Relaxed structures: Imma BaAg2(112) on F-43m SiC(110)

1 cell of BaAg2(112) on 4 of SiC(110), with [11-1] along [1-10]; the film is strained by −1.8% and −2.2% in the plane and +2.0% along its normal. The learned potential PET-MAD placed the film on the substrate, for up to three pairs of terminations. DFT then relaxed up to 6 Å on each side of the interface, with the rest of the substrate held and the rest of the film rigid, and the same atoms of each slab alone.

The interface (16 Ag, 8 Ba, 48 C and 48 Si atoms), relaxed in r2SCAN+rVV10:
120
Lattice="-6.1523 0 0 -3.0762 -8.7007 0 0 0 43.2" pbc="T T F"
C -6.155 -7.572 6.629
C -3.079 -7.572 6.629
C -6.155 -3.221 6.629
C -3.079 -3.221 6.629
Si -7.694 -6.748 6.866
Si -4.618 -6.748 6.866
Si -4.618 -2.398 6.866
Si -1.542 -2.398 6.866
Si -6.154 -8.698 8.098
Si -3.077 -8.698 8.098
C -7.692 -5.41 8.136
C -4.616 -5.41 8.136
Si -6.153 -4.348 8.098
Si -3.077 -4.348 8.098
C -4.616 -1.059 8.136
C -1.54 -1.059 8.136
C -6.154 -7.616 9.68
C -3.078 -7.616 9.68
Si -7.692 -6.528 9.706
Si -4.616 -6.528 9.706
C -6.154 -3.266 9.68
C -3.078 -3.266 9.68
Si -4.616 -2.178 9.706
Si -1.539 -2.178 9.706
Si -6.153 -8.698 11.221
Si -3.077 -8.698 11.221
C -7.692 -5.434 11.225
C -4.616 -5.434 11.225
Si -6.153 -4.348 11.221
Si -3.077 -4.348 11.221
C -4.616 -1.084 11.225
C -1.54 -1.084 11.225
C -6.152 -7.613 12.759
C -3.076 -7.613 12.759
Si -7.69 -6.526 12.759
Si -4.614 -6.526 12.759
C -6.152 -3.263 12.759
C -3.076 -3.263 12.759
Si -4.614 -2.175 12.759
Si -1.538 -2.175 12.759
C -7.69 -5.438 14.297
C -4.614 -5.438 14.297
Si -6.152 -4.35 14.297
Si -3.076 -4.35 14.297
C -4.614 -1.088 14.297
C -1.538 -1.088 14.297
Si -3.076 0 14.297
Si 0 0 14.297
C -6.152 -7.613 15.835
C -3.076 -7.613 15.835
Si -7.69 -6.526 15.835
Si -4.614 -6.526 15.835
C -6.152 -3.263 15.835
C -3.076 -3.263 15.835
Si -4.614 -2.175 15.835
Si -1.538 -2.175 15.835
C -7.69 -5.438 17.373
C -4.614 -5.438 17.373
Si -6.152 -4.35 17.373
Si -3.076 -4.35 17.373
C -4.614 -1.088 17.373
C -1.538 -1.088 17.373
Si -3.076 0 17.373
Si 0 0 17.373
C -6.148 -7.612 18.909
C -3.068 -7.608 18.907
Si -7.681 -6.517 18.922
Si -4.611 -6.524 18.907
C -6.145 -3.264 18.916
C -3.07 -3.262 18.921
Si -4.608 -2.178 18.92
Si -1.531 -2.179 18.905
C -4.601 -5.436 20.438
C -1.528 -1.103 20.436
Si -6.14 -0.013 20.421
Si -3.064 -0.007 20.441
C -7.679 -5.426 20.468
Si -3.07 -4.354 20.462
Si -6.135 -4.347 20.465
C -4.599 -1.096 20.471
C -6.14 -7.588 21.951
C -3.051 -7.58 21.962
Si -7.658 -6.499 22.035
Si -4.608 -6.526 21.971
C -6.122 -3.264 22.015
C -3.07 -3.268 22.049
Si -1.518 -2.215 21.982
Si -4.595 -2.169 22.051
Si -6.152 -0.195 23.237
C -1.525 -1.08 23.405
Si -6.085 -8.695 23.458
C -4.603 -5.463 23.484
Si -3.051 -4.536 23.471
C -7.646 -5.445 23.589
Si -6.122 -4.402 23.576
C -4.574 -1.001 23.594
Ag -4.962 -6.946 25.092
Ag -5.128 -2.641 25.221
Ba -1.958 -1.817 25.808
Ba -7.986 -7.507 25.922
Ag -3.433 -4.684 26.208
Ag -4.885 -7.826 27.736
Ba -6.14 -4.714 27.907
Ag -5.992 -1.169 28.291
Ag -3.082 -5.85 28.827
Ba -3.085 -2.392 29.175
Ag -7.252 -7.878 29.326
Ag -6.111 -2.624 30.758
Ba -4.185 -8.207 31.068
Ag -4.225 -4.658 31.246
Ag -4.219 -0.591 31.921
Ba -7.352 -5.743 32.006
Ag -2.325 -2.58 32.405
Ag -4.252 -6.066 33.806
Ba -5.411 -2.916 34.142
Ag -8.452 -8.038 34.163
Ag -2.394 -4.096 34.759
Ag -6.689 -6.065 35.2
Ba -2.287 -0.421 35.183
Ag -5.324 -0.564 36.641

The strained slab of Imma BaAg2(112) alone (16 Ag and 8 Ba atoms), relaxed in r2SCAN+rVV10:
24
Lattice="-6.1523 0 0 -3.0762 -8.7007 0 0 0 25.6" pbc="T T F"
Ba -1.52 -1.721 6.986
Ag -4.713 -6.6 7.226
Ba -7.832 -7.663 7.963
Ag -4.588 -2.364 7.985
Ag -2.976 -4.585 8.316
Ag -4.82 -8.046 9.633
Ba -5.929 -4.837 9.945
Ag -5.979 -1.295 10.162
Ag -2.892 -5.949 10.823
Ba -2.932 -2.378 11.032
Ag -7.154 -7.977 11.284
Ag -5.982 -2.668 12.683
Ba -4.056 -8.251 12.994
Ag -4.096 -4.702 13.172
Ag -4.09 -0.634 13.846
Ba -7.223 -5.787 13.931
Ag -2.195 -2.623 14.33
Ag -4.122 -6.109 15.731
Ag -8.323 -8.082 16.088
Ba -5.282 -2.959 16.067
Ag -2.265 -4.14 16.684
Ag -6.56 -6.108 17.125
Ba -2.157 -0.465 17.108
Ag -5.195 -0.607 18.567

The interface (16 Ag, 8 Ba, 48 C and 48 Si atoms), relaxed in r2SCAN+rVV10:
120
Lattice="-6.1523 0 0 -3.0762 -8.7007 0 0 0 43.2" pbc="T T F"
C -6.155 -7.572 7.195
C -3.079 -7.572 7.195
C -6.155 -3.221 7.195
C -3.079 -3.221 7.195
Si -7.694 -6.748 7.432
Si -4.618 -6.748 7.432
Si -4.618 -2.398 7.432
Si -1.542 -2.398 7.432
Si -6.154 -8.698 8.664
Si -3.077 -8.698 8.664
C -7.692 -5.41 8.702
C -4.616 -5.41 8.702
Si -6.153 -4.348 8.664
Si -3.077 -4.348 8.664
C -4.616 -1.059 8.702
C -1.54 -1.059 8.702
C -6.154 -7.616 10.246
C -3.078 -7.616 10.246
C -6.154 -3.266 10.246
C -3.078 -3.266 10.246
Si -7.692 -6.528 10.272
Si -4.616 -6.528 10.272
Si -4.616 -2.178 10.272
Si -1.539 -2.178 10.272
Si -6.153 -8.698 11.787
Si -3.077 -8.698 11.787
C -7.692 -5.434 11.791
C -4.616 -5.434 11.791
Si -6.153 -4.348 11.787
Si -3.077 -4.348 11.787
C -4.616 -1.084 11.791
C -1.54 -1.084 11.791
C -6.152 -7.613 13.325
C -3.076 -7.613 13.325
Si -7.69 -6.526 13.325
Si -4.614 -6.526 13.325
C -6.152 -3.263 13.325
C -3.076 -3.263 13.325
Si -4.614 -2.175 13.325
Si -1.538 -2.175 13.325
C -7.69 -5.438 14.863
C -4.614 -5.438 14.863
Si -6.152 -4.35 14.863
Si -3.076 -4.35 14.863
C -4.614 -1.088 14.863
C -1.538 -1.088 14.863
Si -3.076 0 14.863
Si 0 0 14.863
C -6.152 -7.613 16.401
C -3.076 -7.613 16.401
Si -7.69 -6.526 16.401
Si -4.614 -6.526 16.401
C -6.152 -3.263 16.401
C -3.076 -3.263 16.401
Si -4.614 -2.175 16.401
Si -1.538 -2.175 16.401
C -7.69 -5.438 17.939
C -4.614 -5.438 17.939
Si -6.152 -4.35 17.939
Si -3.076 -4.35 17.939
C -4.614 -1.088 17.939
C -1.538 -1.088 17.939
Si -3.076 0 17.939
Si 0 0 17.939
C -6.152 -7.606 19.469
C -3.075 -7.613 19.478
Si -7.695 -6.518 19.482
Si -4.61 -6.518 19.479
C -6.153 -3.263 19.488
C -3.075 -3.26 19.48
Si -4.615 -2.179 19.482
Si -1.536 -2.177 19.483
C -7.692 -5.43 21.022
C -4.615 -5.426 21.013
Si -6.155 -4.347 21.034
Si -3.075 -4.34 21.025
C -4.616 -1.106 21.026
C -1.532 -1.096 21.027
Si -6.146 -0.006 21.015
Si -3.077 -0.018 20.97
C -6.149 -7.588 22.514
C -3.074 -7.601 22.522
Si -4.591 -6.524 22.549
Si -7.702 -6.522 22.569
C -6.16 -3.255 22.621
C -3.069 -3.246 22.582
Si -4.629 -2.18 22.62
Si -1.525 -2.164 22.612
Si -3.103 -0.274 23.69
C -4.595 -5.463 24.046
Si -3.043 -4.45 24.044
Si -3.069 -8.627 24.102
C -7.678 -5.486 24.112
Si -6.156 -4.484 24.069
C -4.641 -1.038 24.119
C -1.537 -1.015 24.146
Ag -2.645 -2.351 25.769
Ag -2.743 -6.727 25.949
Ba -5.818 -7.264 26.07
Ag -4.576 -4.234 26.105
Ba -5.803 -1.373 26.837
Ag -7.298 -4.44 26.973
Ag -2.703 -1.097 28.508
Ag -3.942 -7.648 28.961
Ba -3.882 -4.167 29.069
Ag -7.009 -3.136 29.684
Ba -7.07 -6.638 29.863
Ag -5.12 -1.033 30.187
Ag -3.924 -6.39 31.574
Ba -1.995 -0.806 31.884
Ag -2.034 -4.348 32.081
Ag -8.176 -8.425 32.745
Ba -5.163 -3.265 32.853
Ag -6.286 -6.426 33.215
Ag -2.048 -2.967 34.644
Ba -3.219 -6.09 34.893
Ag -6.292 -0.953 35.006
Ag -6.356 -4.983 35.628
Ba -6.294 -8.639 35.89
Ag -4.52 -2.988 36.02

The strained slab of Imma BaAg2(112) alone (16 Ag and 8 Ba atoms), relaxed in r2SCAN+rVV10:
24
Lattice="-6.1523 0 0 -3.0762 -8.7007 0 0 0 24" pbc="T T F"
Ag -4.457 -4.488 6.855
Ba -5.789 -7.5 6.958
Ag -2.657 -2.466 7.25
Ag -2.713 -6.532 7.876
Ba -5.785 -1.372 7.989
Ag -6.952 -4.503 8.232
Ag -2.72 -1.048 9.67
Ba -3.85 -4.2 10.025
Ag -3.924 -7.735 10.136
Ag -6.976 -3.125 10.801
Ba -7.015 -6.653 10.998
Ag -5.103 -1.056 11.291
Ag -3.901 -6.389 12.682
Ba -1.973 -0.806 12.992
Ag -2.012 -4.348 13.189
Ag -8.154 -8.424 13.854
Ba -5.141 -3.265 13.961
Ag -6.263 -6.425 14.324
Ag -2.026 -2.967 15.752
Ba -3.197 -6.089 16.001
Ag -6.269 -0.953 16.115
Ag -6.333 -4.982 16.736
Ba -6.272 -8.639 16.998
Ag -4.497 -2.987 17.128

The interface (16 Ag, 8 Ba, 48 C and 48 Si atoms), relaxed in r2SCAN+rVV10:
120
Lattice="-6.1523 0 0 -3.0762 -8.7007 0 0 0 43.2" pbc="T T F"
C -6.155 -7.572 6.86
C -3.079 -7.572 6.86
C -6.155 -3.221 6.86
C -3.079 -3.221 6.86
Si -7.694 -6.748 7.098
Si -4.618 -6.748 7.098
Si -4.618 -2.398 7.098
Si -1.542 -2.398 7.098
Si -6.154 -8.698 8.329
Si -3.077 -8.698 8.329
Si -6.153 -4.348 8.329
Si -3.077 -4.348 8.329
C -7.692 -5.41 8.367
C -4.616 -5.41 8.367
C -4.616 -1.059 8.367
C -1.54 -1.059 8.367
C -6.154 -7.616 9.911
C -3.078 -7.616 9.911
Si -7.692 -6.528 9.938
Si -4.616 -6.528 9.938
C -6.154 -3.266 9.911
C -3.078 -3.266 9.911
Si -4.616 -2.178 9.938
Si -1.539 -2.178 9.938
Si -6.153 -8.698 11.452
Si -3.077 -8.698 11.452
C -7.692 -5.434 11.456
C -4.616 -5.434 11.456
Si -6.153 -4.348 11.452
Si -3.077 -4.348 11.452
C -4.616 -1.084 11.456
C -1.54 -1.084 11.456
C -6.152 -7.613 12.991
C -3.076 -7.613 12.991
Si -7.69 -6.526 12.991
Si -4.614 -6.526 12.991
C -6.152 -3.263 12.991
C -3.076 -3.263 12.991
Si -4.614 -2.175 12.991
Si -1.538 -2.175 12.991
C -7.69 -5.438 14.529
C -4.614 -5.438 14.529
Si -6.152 -4.35 14.529
Si -3.076 -4.35 14.529
C -4.614 -1.088 14.529
C -1.538 -1.088 14.529
Si -3.076 0 14.529
Si 0 0 14.529
C -6.152 -7.613 16.067
C -3.076 -7.613 16.067
Si -7.69 -6.526 16.067
Si -4.614 -6.526 16.067
C -6.152 -3.263 16.067
C -3.076 -3.263 16.067
Si -4.614 -2.175 16.067
Si -1.538 -2.175 16.067
C -7.69 -5.438 17.605
C -4.614 -5.438 17.605
Si -6.152 -4.35 17.605
Si -3.076 -4.35 17.605
C -4.614 -1.088 17.605
C -1.538 -1.088 17.605
Si -3.076 0 17.605
Si 0 0 17.605
C -6.15 -7.615 19.148
C -3.077 -7.61 19.143
Si -7.688 -6.527 19.144
Si -4.615 -6.524 19.144
C -3.074 -3.25 19.131
Si -4.619 -2.169 19.145
C -6.152 -3.262 19.156
Si -1.531 -2.167 19.155
Si -3.072 -4.351 20.634
Si -3.075 -8.699 20.684
C -7.689 -5.444 20.682
C -4.615 -5.433 20.681
Si -6.157 -4.347 20.709
C -4.615 -1.087 20.677
C -1.53 -1.09 20.702
Si -3.07 -0.009 20.686
C -6.139 -7.594 22.232
C -3.08 -7.61 22.221
Si -7.683 -6.55 22.243
Si -4.614 -6.53 22.236
C -3.071 -3.207 22.198
Si -4.642 -2.157 22.24
C -6.154 -3.264 22.274
Si -1.509 -2.147 22.294
Si -3.048 -4.639 23.304
C -7.69 -5.436 23.741
C -4.615 -1.056 23.712
Si -6.155 -0.068 23.737
Si -3.058 -0.098 23.668
C -4.59 -5.402 23.751
Si -6.164 -4.422 23.816
C -1.542 -1.081 23.832
Ag -3.366 -6.597 25.299
Ba -3.459 -2.764 25.548
Ag -7.354 -8.158 25.786
Ag -6.447 -3.774 26.377
Ba -1.117 -0.451 26.966
Ag -4.294 -5.31 27.584
Ba -7.369 -6.335 28.314
Ag -4.143 -0.995 28.29
Ag -2.324 -3.25 28.622
Ag -4.289 -6.675 30.02
Ba -5.403 -3.465 30.259
Ag -8.534 -8.63 30.538
Ag -2.37 -4.574 31.175
Ba -2.422 -1.047 31.317
Ag -6.632 -6.608 31.639
Ag -5.432 -1.313 33.022
Ba -3.543 -6.904 33.359
Ag -3.553 -3.329 33.52
Ag -6.625 -8.012 34.102
Ba -6.683 -4.453 34.328
Ag -1.618 -1.296 34.605
Ag -3.563 -4.732 35.964
Ag -7.982 -6.847 36.26
Ba -4.588 -1.508 36.317

The strained slab of Imma BaAg2(112) alone (16 Ag and 8 Ba atoms), relaxed in r2SCAN+rVV10:
24
Lattice="-6.1523 0 0 -3.0762 -8.7007 0 0 0 24" pbc="T T F"
Ba -3.295 -3.014 6.51
Ag -2.937 -6.355 6.582
Ag -7.331 -8.448 6.864
Ag -6.226 -3.182 8.241
Ba -1.141 -0.024 8.493
Ag -4.287 -5.159 8.739
Ag -4.295 -1.157 9.295
Ba -7.363 -6.241 9.439
Ag -2.42 -3.163 9.814
Ag -4.27 -6.569 11.195
Ba -5.411 -3.431 11.528
Ag -8.525 -8.594 11.647
Ag -2.376 -4.503 12.349
Ba -2.429 -0.976 12.491
Ag -6.639 -6.536 12.813
Ag -5.439 -1.242 14.196
Ba -3.55 -6.833 14.533
Ag -3.559 -3.258 14.694
Ag -6.631 -7.941 15.277
Ba -6.689 -4.382 15.502
Ag -1.624 -1.225 15.779
Ag -3.57 -4.661 17.138
Ag -7.988 -6.775 17.434
Ba -4.594 -1.437 17.491
